Relaxed point defects in ScAl3C3 (P63/mmc)

Each is one defect in a periodic cell, named by the atoms that it adds and removes. Nearby atoms may have rearranged, and its site needn't be the most stable one. Unless it was free, the lattice is the bulk crystal's, which may come from another functional.

One Sc vacancy (Al54C54Sc17, charge -3), loosely relaxed in r2SCAN:
125
Lattice="10.0377 0 0 5.0189 8.6929 0 0 0 16.7203" pbc="T T T"
Sc 3.317 0 0.007
Sc 8.376 2.879 0.002
Sc 11.691 2.876 0.009
Sc 10.04 5.799 0.037
C 5.016 0.993 1.355
C 3.364 3.846 1.354
C 6.67 3.851 1.354
C 10.039 3.84 1.514
C 8.344 6.777 1.518
C 11.72 6.77 1.524
C 1.756 1.016 1.61
C 8.278 1.015 1.609
C 5.017 6.662 1.61
Al 10.034 1.835 2.068
Al 6.605 7.773 2.068
Al 13.457 7.769 2.067
Al 3.417 1.973 2.184
Al 6.616 1.976 2.183
Al 5.017 4.742 2.181
Al 8.295 4.791 2.153
Al 11.78 4.788 2.151
Al 10.034 7.811 2.151
Al 1.687 0.975 3.918
Al 8.344 0.974 3.914
Al 10.034 3.839 3.946
Al 5.015 6.741 3.912
Al 8.342 6.772 3.942
Al 11.725 6.771 3.932
C 10.032 1.917 4.149
C 3.356 1.938 4.191
C 6.671 1.938 4.19
C 5.013 4.809 4.189
C 8.362 4.828 4.157
C 11.703 4.827 4.157
C 6.676 7.729 4.15
C 10.031 7.722 4.157
C 13.384 7.728 4.151
Al 5.016 0.963 4.425
Al 3.341 3.864 4.426
Al 6.69 3.864 4.427
Al 10.038 1.919 6.144
Al 6.679 7.734 6.144
Al 13.392 7.734 6.14
Al 3.278 1.894 6.187
Al 6.755 1.892 6.184
Al 5.016 4.904 6.182
Al 8.424 4.865 6.18
Al 11.64 4.865 6.177
Al 10.032 7.65 6.177
C 5.018 0.944 6.788
C 3.325 3.877 6.785
C 6.705 3.873 6.78
C 1.66 0.958 6.952
C 8.372 0.959 6.955
C 10.031 3.873 6.964
C 5.014 6.77 6.956
C 8.368 6.752 6.969
C 11.7 6.756 6.972
Sc 6.727 0.001 8.35
Sc 5.019 2.901 8.308
Sc 13.398 5.828 8.349
Sc 0.001 0.001 8.358
Sc 3.312 0.004 8.367
Sc 1.656 2.868 8.367
Sc 8.384 2.866 8.361
Sc 6.67 5.829 8.356
Sc 10.038 5.796 8.409
C 3.355 1.942 9.746
C 6.688 1.945 9.749
C 10.041 1.925 9.76
C 5.024 4.825 9.752
C 6.686 7.736 9.762
C 13.397 7.738 9.764
C 8.35 4.823 9.936
C 11.731 4.819 9.932
C 10.04 7.753 9.929
Al 5.023 1.047 10.54
Al 3.416 3.833 10.54
Al 6.63 3.832 10.537
Al 10.04 3.791 10.533
Al 8.303 6.804 10.534
Al 11.779 6.802 10.529
Al 1.664 0.962 10.577
Al 8.376 0.962 10.574
Al 5.019 6.777 10.573
Al 8.366 4.832 12.29
Al 11.715 4.833 12.291
Al 10.04 7.734 12.292
C 10.043 3.888 12.526
C 8.385 6.758 12.527
C 11.7 6.759 12.526
C 1.671 0.969 12.566
C 5.025 0.975 12.56
C 8.38 0.967 12.568
C 3.353 3.869 12.561
C 6.694 3.868 12.561
C 5.025 6.78 12.569
Al 3.332 1.926 12.78
Al 6.715 1.924 12.778
Al 10.041 1.956 12.806
Al 5.022 4.857 12.776
Al 6.713 7.722 12.804
Al 13.369 7.721 12.798
Al 10.039 3.953 14.535
Al 8.441 6.72 14.535
Al 11.639 6.723 14.533
Al 1.601 0.928 14.649
Al 5.02 0.885 14.567
Al 3.274 3.908 14.567
Al 6.762 3.907 14.565
Al 5.023 6.862 14.65
Al 8.45 0.922 14.651
C 10.039 2.032 15.106
C 6.78 7.681 15.109
C 13.301 7.679 15.108
C 3.336 1.927 15.195
C 6.71 1.921 15.198
C 5.016 4.856 15.201
C 8.387 4.844 15.364
C 11.689 4.849 15.364
C 10.042 7.703 15.363
Sc 6.722 0.006 16.711
Sc 5.015 2.898 16.682
Sc 3.362 5.819 16.709
Sc 6.68 5.816 16.716

One Al vacancy (Al53C54Sc18, charge -3), loosely relaxed in r2SCAN:
125
Lattice="10.0377 0 0 5.0189 8.6929 0 0 0 16.7203" pbc="T T T"
Sc 10.052 0.122 0.25
Sc 8.469 2.859 0.24
Sc 11.642 2.862 0.2
C 5.015 0.958 1.345
C 8.365 6.761 1.345
C 11.702 6.762 1.345
C 1.797 0.888 1.495
C 8.228 0.886 1.486
C 3.349 3.866 1.455
C 6.686 3.866 1.461
C 10.034 4.009 1.497
C 5.017 6.757 1.46
Al 5.016 4.83 2.146
Al 3.432 1.9 2.151
Al 6.599 1.901 2.151
Al 8.348 4.926 2.158
Al 11.727 4.922 2.153
Al 6.767 7.663 2.158
Al 10.033 7.725 2.171
Al 13.309 7.662 2.153
Al 1.548 1.036 3.704
Al 8.481 1.033 3.708
Al 10.035 3.719 3.702
C 3.316 1.909 4.142
C 6.71 1.908 4.143
Al 3.326 3.852 4.118
Al 6.707 3.851 4.11
C 8.389 4.813 4.147
C 11.676 4.813 4.144
Al 5.016 6.781 4.115
C 6.691 7.755 4.147
C 13.373 7.754 4.143
C 5.014 4.826 4.156
C 10.031 7.722 4.165
C 10.031 1.927 4.29
Al 5.015 0.971 4.366
Al 8.353 6.754 4.382
Al 11.714 6.755 4.368
Al 3.249 1.92 6.148
Al 6.784 1.92 6.147
Al 11.65 4.752 6.149
Al 13.419 7.812 6.147
Al 10.035 1.93 6.19
Al 8.417 4.749 6.152
Al 5.021 4.83 6.151
Al 10.033 7.725 6.195
Al 6.648 7.813 6.152
C 5.016 0.975 6.787
C 8.35 6.754 6.784
C 11.717 6.756 6.787
C 6.703 3.849 6.884
C 3.328 3.854 6.884
C 5.012 6.777 6.881
C 1.66 0.97 7.046
C 8.37 0.968 7.04
C 10.034 3.849 7.048
Sc 6.715 0.014 8.345
Sc 5.02 2.906 8.309
Sc 3.352 5.797 8.315
Sc 6.687 5.794 8.328
Sc 3.323 0.016 8.36
Sc 10.034 0 8.384
Sc 1.675 2.899 8.381
Sc 8.36 2.895 8.383
Sc 10.039 5.769 8.364
C 5.022 4.835 9.734
C 3.362 1.934 9.819
C 6.679 1.937 9.805
C 8.355 4.845 9.808
C 11.719 4.845 9.823
C 6.699 7.714 9.804
C 10.04 7.729 9.82
C 13.38 7.716 9.797
C 10.035 1.93 9.991
Al 1.721 0.933 10.545
Al 8.308 0.932 10.549
Al 5.027 0.983 10.536
Al 3.38 3.882 10.545
Al 6.663 3.877 10.55
Al 10.032 3.92 10.544
Al 8.353 6.758 10.54
Al 11.731 6.766 10.538
Al 5.014 6.737 10.552
Al 10.037 1.932 12.272
C 5.022 0.972 12.546
C 8.366 6.765 12.546
C 11.715 6.765 12.547
C 1.669 0.975 12.565
C 8.375 0.974 12.566
Al 3.343 1.936 12.613
C 3.355 3.872 12.556
C 6.692 3.871 12.559
C 10.041 3.859 12.564
Al 8.368 4.829 12.641
Al 11.71 4.829 12.596
C 5.022 6.763 12.56
Al 10.038 7.73 12.558
Al 6.698 1.934 12.667
Al 6.69 7.734 12.658
Al 13.386 7.734 12.693
Al 5.022 4.835 12.816
Al 5.012 0.948 14.555
Al 1.623 1.003 14.595
Al 8.424 1.004 14.599
Al 3.288 3.834 14.588
Al 6.751 3.837 14.595
Al 10.042 3.809 14.594
Al 5.025 6.827 14.598
Al 8.382 6.769 14.559
Al 11.685 6.76 14.557
C 3.342 1.927 15.24
C 6.69 1.923 15.211
C 5.018 4.83 15.163
C 8.376 4.833 15.228
C 11.702 4.827 15.249
C 6.702 7.736 15.219
C 10.032 7.725 15.218
C 13.371 7.729 15.197
C 10.04 1.937 15.424
Sc 3.352 0.002 16.718
Sc 6.695 0.004 16.712
Sc 5.023 2.881 16.684
Sc 6.714 5.812 16.693
Sc 10.04 5.804 16.718
Sc 13.367 5.81 16.687

One interstitial C atom (Al54C55Sc18, charge +2), loosely relaxed in r2SCAN:
127
Lattice="10.0377 0 0 5.0189 8.6929 0 0 0 16.7203" pbc="T T T"
Sc 5.026 2.907 0.01
Sc 11.711 2.904 0.009
Sc 3.354 5.791 0.031
Sc 10.051 5.79 0.018
Sc 5.02 8.692 0
Sc 8.391 8.682 0.021
Sc 11.728 8.69 0.015
C 1.664 0.964 1.408
C 8.362 0.971 1.366
C 6.702 3.855 1.367
C 8.356 6.756 1.439
C 5.016 0.97 1.512
C 3.342 3.854 1.452
C 10.026 3.853 1.453
C 5.016 6.767 1.518
C 11.713 6.756 1.502
Al 10.023 7.706 2.147
Al 3.307 1.935 2.151
Al 10.012 1.907 2.159
Al 6.737 1.963 2.166
Al 5.048 4.791 2.159
Al 8.33 4.818 2.161
Al 11.706 4.807 2.156
Al 6.706 7.747 2.151
Al 13.375 7.783 2.162
Al 5.01 0.967 3.971
Al 5.006 6.765 3.976
Al 11.703 6.763 4.025
Al 3.333 3.861 4.12
Al 10.02 3.861 4.105
Al 8.355 6.771 4.145
C 10.028 7.728 4.15
Al 1.653 0.969 4.203
C 3.33 1.926 4.158
C 6.675 1.936 4.154
C 10.018 1.929 4.16
C 4.998 4.834 4.158
C 8.346 4.833 4.156
C 11.694 4.826 4.16
C 6.675 7.729 4.159
C 13.372 7.728 4.162
Al 8.348 0.967 4.357
Al 6.672 3.87 4.372
Al 6.59 1.882 6.141
Al 8.388 4.895 6.144
Al 10.036 7.745 6.144
Al 3.362 1.918 6.153
Al 10.035 1.964 6.172
Al 4.957 4.88 6.162
Al 11.695 4.864 6.157
Al 6.671 7.714 6.155
Al 13.355 7.673 6.16
C 8.33 0.966 6.779
C 6.646 3.888 6.753
C 1.648 0.977 6.884
C 4.99 0.955 6.934
C 3.32 3.869 6.914
C 10.021 3.876 6.898
C 8.356 6.781 6.88
C 11.687 6.763 6.935
C 4.995 6.769 6.96
Sc 8.174 3 8.154
Sc 3.353 0.006 8.319
Sc 1.732 2.942 8.263
Sc 10.033 5.815 8.327
Sc 5.017 8.627 8.277
Sc 11.689 8.691 8.325
Sc 4.974 2.893 8.369
Sc 6.678 5.834 8.364
Sc 13.376 5.804 8.39
C 9.612 2.148 9.484
C 6.668 1.954 9.736
C 8.326 4.845 9.728
C 6.714 7.716 9.75
C 3.385 1.922 9.753
C 11.697 4.818 9.809
C 13.392 7.757 9.783
C 5.005 4.84 9.929
C 10.037 7.73 9.922
C 10.516 1.709 10.233
Al 6.731 3.84 10.547
Al 11.749 6.751 10.537
Al 8.14 0.898 10.579
Al 5.041 1.031 10.551
Al 3.302 3.806 10.558
Al 9.984 4.083 10.575
Al 8.327 6.721 10.556
Al 5.04 6.837 10.558
Al 2.061 0.761 10.727
Al 5.023 4.831 12.308
Al 10.048 7.729 12.334
C 8.397 0.976 12.533
C 10.051 3.847 12.532
C 11.724 6.766 12.549
C 5.052 0.965 12.561
Al 10.117 1.893 12.644
C 3.361 3.862 12.565
C 6.695 3.87 12.555
Al 11.731 4.831 12.593
C 8.391 6.747 12.56
C 5.035 6.76 12.563
C 1.768 0.917 12.652
Al 13.401 7.72 12.659
Al 3.401 1.945 12.848
Al 6.708 1.947 12.771
Al 8.363 4.817 12.78
Al 6.71 7.68 12.851
Al 5.055 0.891 14.575
Al 1.705 0.956 14.622
Al 8.403 0.959 14.569
Al 10.076 3.849 14.563
Al 3.384 3.928 14.575
Al 6.632 3.896 14.563
Al 4.994 6.693 14.572
Al 8.455 6.777 14.577
Al 11.686 6.772 14.56
C 3.388 1.94 15.207
C 6.708 1.925 15.181
C 10.068 1.924 15.234
C 8.378 4.823 15.178
C 6.708 7.691 15.199
C 13.387 7.72 15.238
C 11.717 4.837 15.269
C 5.017 4.836 15.373
C 10.061 7.72 15.371
Sc 8.362 2.899 16.699
Sc 6.699 5.79 16.717

One interstitial C atom (Al54C55Sc18, charge +4), loosely relaxed in r2SCAN:
127
Lattice="10.0377 0 0 5.0189 8.6929 0 0 0 16.7203" pbc="T T T"
Sc 5.096 2.943 0.076
Sc 3.369 5.83 0.06
Sc 11.746 8.692 0.062
C 1.874 1.087 1.099
C 8.421 0.97 1.434
C 6.694 3.864 1.433
C 5.049 6.801 1.429
C 11.737 6.773 1.422
C 3.355 3.927 1.506
C 10.028 3.908 1.467
C 8.395 6.723 1.465
C 5.076 0.947 1.554
Al 6.762 1.949 2.209
Al 3.452 2.013 2.191
Al 9.931 2.026 2.21
Al 8.343 4.816 2.218
Al 5.055 4.874 2.21
Al 6.717 7.573 2.217
Al 10.113 7.679 2.245
Al 13.415 7.742 2.227
Al 11.728 4.916 2.25
Al 5.042 0.961 4.058
C 3.361 1.939 4.17
C 6.708 1.933 4.204
C 10.064 1.937 4.167
Al 3.354 3.884 4.156
C 5.031 4.84 4.205
C 8.365 4.828 4.215
C 11.718 4.846 4.225
C 6.711 7.743 4.17
C 10.055 7.726 4.222
C 13.395 7.732 4.215
Al 8.379 0.965 4.305
Al 6.694 3.863 4.294
Al 10.052 3.885 4.288
Al 5.026 6.772 4.321
Al 8.392 6.761 4.302
Al 11.729 6.773 4.407
Al 1.701 0.98 4.463
Al 6.668 1.919 6.211
Al 3.424 1.962 6.199
Al 10.023 1.954 6.213
Al 5.012 4.817 6.213
Al 8.365 4.828 6.221
Al 11.738 4.807 6.224
Al 6.706 7.704 6.218
Al 13.403 7.742 6.227
Al 10.035 7.777 6.221
C 1.696 0.978 6.775
C 8.366 0.978 6.885
C 6.689 3.859 6.912
C 10.042 3.864 6.901
C 5.031 6.758 6.878
C 8.371 6.767 6.898
C 11.718 6.767 6.862
C 5.024 0.978 6.99
C 3.363 3.859 6.953
Sc 3.351 0.006 8.362
Sc 6.697 0.002 8.373
Sc 1.68 2.9 8.352
Sc 5.026 2.901 8.375
Sc 8.365 2.897 8.361
Sc 3.35 5.798 8.366
Sc 6.694 5.795 8.36
Sc 10.045 5.798 8.353
Sc 15.051 8.691 8.354
C 10.043 1.925 9.754
C 5.01 4.835 9.844
C 11.712 4.831 9.767
C 6.685 7.734 9.765
C 10.041 7.724 9.802
C 13.394 7.733 9.831
C 3.332 1.928 9.946
C 6.694 1.922 9.856
C 8.368 4.831 9.866
Al 1.615 0.937 10.516
Al 5.034 0.934 10.51
Al 8.392 0.981 10.512
Al 10.073 3.838 10.499
Al 3.318 3.903 10.514
Al 6.675 3.856 10.496
Al 11.707 6.745 10.508
Al 5.039 6.77 10.51
Al 8.352 6.796 10.496
Al 3.328 1.922 12.255
Al 8.354 4.822 12.294
Al 6.686 1.935 12.392
Al 5.018 4.821 12.412
Al 13.39 7.731 12.396
C 1.666 0.962 12.546
C 8.356 0.967 12.519
C 6.688 3.862 12.506
C 10.028 3.87 12.497
C 8.364 6.75 12.495
C 5.015 6.754 12.519
C 11.72 6.767 12.512
Al 10.032 7.71 12.479
C 5.001 0.966 12.554
Al 10.022 1.94 12.592
C 3.336 3.849 12.559
Al 11.692 4.834 12.564
Al 6.691 7.71 12.566
Al 1.564 0.899 14.52
Al 5.131 0.895 14.514
Al 8.311 0.955 14.514
Al 6.673 3.85 14.496
Al 9.943 3.891 14.471
Al 3.347 3.982 14.522
Al 4.989 6.725 14.514
Al 8.35 6.672 14.467
Al 11.755 6.798 14.51
C 9.989 1.954 15.2
C 11.685 4.863 15.201
C 6.692 7.675 15.215
C 10.056 7.694 15.234
C 6.648 1.932 15.303
C 5.001 4.793 15.295
C 8.343 4.818 15.301
C 13.395 7.736 15.308
C 3.176 1.837 15.597
C 2.531 1.466 16.714
Sc 8.333 2.903 16.664
Sc 11.492 3.286 16.711
Sc 6.68 5.761 16.662
Sc 10.036 5.801 16.716
Sc 8.577 8.306 16.71
Sc 14.999 8.657 16.652

One interstitial C atom (Al54C55Sc18, charge -2), loosely relaxed in r2SCAN:
127
Lattice="10.0377 0 0 5.0189 8.6929 0 0 0 16.7203" pbc="T T T"
Sc 0.022 0.023 0.024
Sc 5.022 2.914 0.003
Sc 8.389 2.905 0.019
Sc 3.344 5.782 0.005
Sc 6.698 5.803 0.041
Sc 11.687 8.683 0.015
C 1.674 0.975 1.391
C 8.37 0.974 1.412
C 3.341 3.85 1.371
C 6.701 3.858 1.424
C 10.035 3.859 1.386
C 8.356 6.749 1.416
C 5.023 0.971 1.514
C 11.711 6.763 1.51
C 5.026 6.769 1.551
Al 3.304 1.959 2.174
Al 6.736 1.952 2.171
Al 10.065 1.951 2.2
Al 5.01 4.779 2.177
Al 8.388 4.824 2.201
Al 11.713 4.777 2.172
Al 9.996 7.699 2.156
Al 6.745 7.771 2.193
Al 13.383 7.773 2.164
Al 5.036 0.97 4.012
Al 5.038 6.768 3.971
Al 11.726 6.767 4.025
C 3.371 1.944 4.156
C 6.711 1.931 4.179
C 10.058 1.938 4.19
C 5.042 4.84 4.167
C 8.377 4.832 4.186
C 11.735 4.837 4.155
C 6.701 7.729 4.18
C 10.045 7.727 4.163
C 13.398 7.733 4.176
Al 8.393 0.973 4.288
Al 6.708 3.87 4.275
Al 8.37 6.764 4.329
Al 1.702 0.972 4.437
Al 3.374 3.878 4.404
Al 10.061 3.876 4.44
Al 3.46 1.908 6.153
Al 6.692 1.927 6.198
Al 10.052 1.929 6.237
Al 8.358 4.832 6.221
Al 5.069 4.905 6.192
Al 11.75 4.933 6.157
Al 6.657 7.699 6.208
Al 13.424 7.7 6.193
Al 10.093 7.753 6.166
C 1.75 0.964 6.699
C 3.411 3.907 6.718
C 10.083 3.921 6.703
C 8.388 6.778 6.842
C 5.058 0.96 6.925
C 8.381 0.964 6.875
C 6.706 3.875 6.866
C 11.736 6.79 6.926
C 5.044 6.776 6.982
Sc 1.811 2.957 8.157
Sc 3.364 0.028 8.329
Sc 10.063 5.778 8.342
Sc 11.712 8.691 8.344
Sc 10.004 0.068 8.449
Sc 8.42 2.838 8.418
Sc 5.061 2.881 8.37
Sc 6.672 5.781 8.4
Sc 13.378 5.833 8.385
C 10.461 2.152 9.334
C 3.403 1.943 9.718
C 6.615 1.9 9.782
C 8.384 4.804 9.772
C 11.737 4.856 9.813
C 13.312 7.688 9.783
C 5.041 4.835 9.929
C 10.026 7.721 9.918
C 6.675 7.756 9.916
C 9.58 1.754 10.312
Al 1.796 1.049 10.481
Al 4.989 1.028 10.537
Al 3.324 3.818 10.507
Al 6.754 3.78 10.545
Al 10.083 3.909 10.493
Al 8.365 6.716 10.509
Al 11.74 6.735 10.534
Al 4.935 6.822 10.538
Al 8.018 0.774 10.68
Al 9.91 1.87 12.34
Al 5.027 4.831 12.286
Al 6.673 7.749 12.302
Al 10.019 7.726 12.322
C 1.637 0.996 12.497
C 10.035 3.836 12.516
C 3.357 3.868 12.53
Al 11.705 4.808 12.539
C 5.011 6.764 12.546
C 8.344 6.764 12.525
C 8.25 0.9 12.646
C 4.977 0.96 12.553
C 6.691 3.857 12.553
Al 8.367 4.825 12.625
C 11.679 6.74 12.555
Al 3.316 1.939 12.775
Al 6.634 1.931 12.808
Al 13.356 7.678 12.814
Al 1.59 0.938 14.516
Al 10.043 3.811 14.524
Al 3.372 3.917 14.538
Al 8.346 6.797 14.528
Al 4.986 0.893 14.563
Al 8.362 0.962 14.599
Al 6.654 3.918 14.564
Al 5.078 6.725 14.551
Al 11.626 6.739 14.559
C 3.317 1.926 15.142
C 6.652 1.935 15.197
C 8.368 4.835 15.206
C 13.369 7.686 15.204
C 10.015 1.916 15.306
C 5.017 4.843 15.347
C 11.702 4.82 15.255
C 6.686 7.729 15.314
C 10.015 7.719 15.342
Sc 11.701 2.893 16.691
Sc 10.012 5.77 16.709
Sc 8.327 8.681 16.713

One interstitial C atom (Al54C55Sc18, charge +1, atomic moments summing to 0.5 μB), loosely relaxed in r2SCAN:
127
Lattice="10.0377 0 0 5.0189 8.6929 0 0 0 16.7203" pbc="T T T"
Sc 10.036 0.015 0.011
Sc 5.027 2.906 0.011
Sc 11.702 2.904 0.009
Sc 3.351 5.795 0.04
Sc 6.701 5.786 0.007
Sc 10.058 5.779 0.007
Sc 8.391 8.684 0.017
Sc 11.739 8.692 0.006
C 1.661 0.971 1.428
C 8.362 0.976 1.383
C 3.336 3.855 1.446
C 6.702 3.854 1.369
C 10.029 3.858 1.374
C 5.017 0.973 1.51
C 5.015 6.766 1.526
C 8.359 6.752 1.462
C 11.712 6.753 1.473
Al 10.039 7.708 2.144
Al 6.7 7.753 2.15
Al 3.309 1.941 2.154
Al 6.734 1.964 2.167
Al 10.009 1.954 2.178
Al 5.042 4.788 2.165
Al 8.363 4.788 2.17
Al 11.677 4.801 2.175
Al 13.363 7.778 2.166
Al 5.005 0.969 3.988
Al 5.004 6.766 3.975
Al 3.329 3.866 4.148
Al 8.351 6.769 4.079
Al 11.701 6.762 4.091
C 10.025 7.728 4.149
Al 1.649 0.974 4.18
C 3.327 1.93 4.162
C 6.671 1.939 4.155
C 10.017 1.94 4.173
C 4.994 4.836 4.16
C 8.34 4.836 4.155
C 11.694 4.83 4.166
C 6.674 7.733 4.159
C 13.37 7.732 4.164
Al 8.348 0.974 4.345
Al 6.668 3.874 4.379
Al 10.018 3.875 4.384
Al 6.587 1.887 6.144
Al 8.341 4.926 6.149
Al 10.019 7.746 6.146
Al 3.35 1.927 6.164
Al 10.037 1.931 6.195
Al 4.952 4.878 6.17
Al 11.722 4.866 6.178
Al 6.672 7.715 6.157
Al 13.364 7.683 6.166
C 6.638 3.895 6.744
C 10.009 3.906 6.746
C 8.323 0.965 6.785
C 1.651 0.972 6.901
C 4.984 0.957 6.926
C 3.318 3.876 6.908
C 8.348 6.793 6.903
C 11.689 6.773 6.914
C 4.995 6.775 6.959
Sc 8.193 2.986 8.154
Sc 3.348 0.006 8.324
Sc 6.665 0.005 8.326
Sc 1.693 2.895 8.329
Sc 10.026 5.814 8.309
Sc 5.016 8.635 8.298
Sc 4.972 2.889 8.373
Sc 6.67 5.828 8.369
Sc 13.373 5.789 8.392
C 9.636 2.143 9.423
C 6.653 1.949 9.73
C 8.338 4.836 9.717
C 3.393 1.917 9.759
C 11.697 4.814 9.786
C 6.712 7.716 9.769
C 13.391 7.755 9.805
C 5.008 4.839 9.928
C 10.038 7.722 9.923
C 10.467 1.744 10.302
Al 8.164 0.937 10.547
Al 5.04 1.032 10.546
Al 6.736 3.829 10.538
Al 11.746 6.742 10.531
Al 3.3 3.804 10.559
Al 9.995 4.083 10.569
Al 8.329 6.72 10.553
Al 5.042 6.833 10.557
Al 2.05 0.784 10.716
Al 5.027 4.828 12.306
Al 10.05 7.726 12.321
C 8.4 0.978 12.519
Al 10.14 1.869 12.486
C 10.057 3.835 12.527
C 6.699 3.867 12.548
C 11.725 6.761 12.544
C 5.059 0.96 12.557
C 3.365 3.858 12.562
C 8.397 6.738 12.557
C 5.036 6.757 12.563
Al 13.401 7.723 12.6
C 1.786 0.907 12.653
Al 11.732 4.826 12.654
Al 6.714 1.942 12.774
Al 8.37 4.808 12.79
Al 6.717 7.676 12.829
Al 3.408 1.938 12.851
Al 8.428 0.959 14.549
Al 5.062 0.888 14.571
Al 1.692 0.957 14.613
Al 10.075 3.809 14.554
Al 3.395 3.92 14.575
Al 6.634 3.896 14.56
Al 4.994 6.703 14.572
Al 8.454 6.776 14.573
Al 11.695 6.784 14.552
C 3.392 1.934 15.2
C 6.718 1.923 15.162
C 8.382 4.816 15.157
C 11.72 4.832 15.227
C 6.712 7.69 15.211
C 10.07 1.912 15.282
C 13.39 7.725 15.25
C 5.02 4.837 15.371
C 10.061 7.721 15.365
Sc 8.373 2.896 16.701

One interstitial C atom (Al54C55Sc18, charge +3, atomic moments summing to 0.6 μB), loosely relaxed in r2SCAN:
127
Lattice="10.0377 0 0 5.0189 8.6929 0 0 0 16.7203" pbc="T T T"
C 2.518 1.46 0.003
Sc 3.368 5.83 0.05
Sc 5.09 2.94 0.073
Sc 11.744 8.691 0.053
C 1.834 1.065 1.128
C 8.42 0.97 1.434
C 6.693 3.864 1.44
C 5.048 6.802 1.425
C 11.74 6.775 1.41
C 3.353 3.925 1.514
C 10.025 3.912 1.49
C 8.399 6.721 1.484
C 5.072 0.947 1.561
Al 6.764 1.948 2.202
Al 3.435 2.004 2.183
Al 9.986 2.007 2.181
Al 8.349 4.821 2.205
Al 5.056 4.879 2.204
Al 11.722 4.92 2.237
Al 6.729 7.634 2.184
Al 10.116 7.674 2.234
Al 13.412 7.74 2.217
Al 5.043 0.961 4.035
Al 3.355 3.886 4.127
C 3.363 1.94 4.166
C 6.709 1.932 4.2
C 10.071 1.936 4.16
Al 10.051 3.883 4.22
C 5.032 4.842 4.2
C 8.365 4.827 4.208
C 11.719 4.846 4.217
Al 8.388 6.761 4.233
C 10.055 7.725 4.216
C 13.397 7.734 4.208
C 6.712 7.75 4.16
Al 8.386 0.97 4.279
Al 6.696 3.863 4.271
Al 5.033 6.777 4.299
Al 11.73 6.774 4.424
Al 1.703 0.982 4.47
Al 6.672 1.919 6.206
Al 3.426 1.963 6.194
Al 10.022 1.966 6.205
Al 5.011 4.819 6.208
Al 8.372 4.83 6.211
Al 11.734 4.797 6.215
Al 6.716 7.699 6.207
Al 13.41 7.746 6.22
Al 10.021 7.776 6.214
C 1.695 0.978 6.77
C 11.717 6.768 6.841
C 8.37 0.979 6.885
C 6.69 3.86 6.914
C 10.042 3.866 6.917
C 5.036 6.76 6.875
C 8.371 6.763 6.913
C 5.024 0.98 6.988
C 3.364 3.857 6.953
Sc 3.351 0.003 8.359
Sc 6.694 0 8.372
Sc 10.036 0 8.353
Sc 1.679 2.9 8.353
Sc 5.026 2.9 8.38
Sc 8.369 2.9 8.359
Sc 3.349 5.796 8.362
Sc 6.697 5.797 8.359
Sc 10.043 5.798 8.355
C 11.714 4.832 9.749
C 10.043 1.926 9.752
C 5.007 4.836 9.844
C 6.688 7.734 9.76
C 10.04 7.725 9.785
C 13.392 7.729 9.831
C 6.694 1.921 9.857
C 8.367 4.829 9.879
C 3.331 1.926 9.953
Al 1.61 0.934 10.523
Al 5.036 0.926 10.518
Al 8.393 0.981 10.516
Al 10.083 3.839 10.508
Al 3.31 3.908 10.523
Al 6.67 3.855 10.502
Al 11.697 6.739 10.517
Al 5.044 6.772 10.514
Al 8.358 6.801 10.504
Al 3.327 1.922 12.249
Al 8.355 4.822 12.292
Al 6.68 1.931 12.41
Al 5.012 4.818 12.432
Al 13.387 7.729 12.406
C 8.355 0.967 12.523
C 6.687 3.861 12.513
C 10.029 3.869 12.504
C 8.366 6.75 12.503
C 5.015 6.753 12.522
C 11.719 6.766 12.517
Al 10.034 7.713 12.546
C 1.666 0.962 12.552
C 4.995 0.967 12.562
Al 10.022 1.938 12.63
C 3.333 3.845 12.565
Al 11.694 4.834 12.637
Al 6.691 7.709 12.607
Al 1.582 0.909 14.533
Al 5.085 0.908 14.541
Al 8.305 0.956 14.52
Al 6.675 3.849 14.506
Al 3.34 3.937 14.547
Al 9.939 3.897 14.484
Al 4.985 6.721 14.519
Al 8.355 6.666 14.48
Al 11.75 6.798 14.522
C 9.99 1.954 15.187
C 11.683 4.866 15.17
C 6.692 7.676 15.2
C 10.059 7.688 15.213
C 6.647 1.932 15.304
C 5.003 4.792 15.297
C 8.339 4.815 15.309
C 13.395 7.736 15.304
C 3.195 1.847 15.591
Sc 8.338 2.905 16.679
Sc 11.513 3.262 16.709
Sc 6.685 5.766 16.676
Sc 10.041 5.797 16.715
Sc 8.562 8.34 16.708
Sc 14.998 8.66 16.658
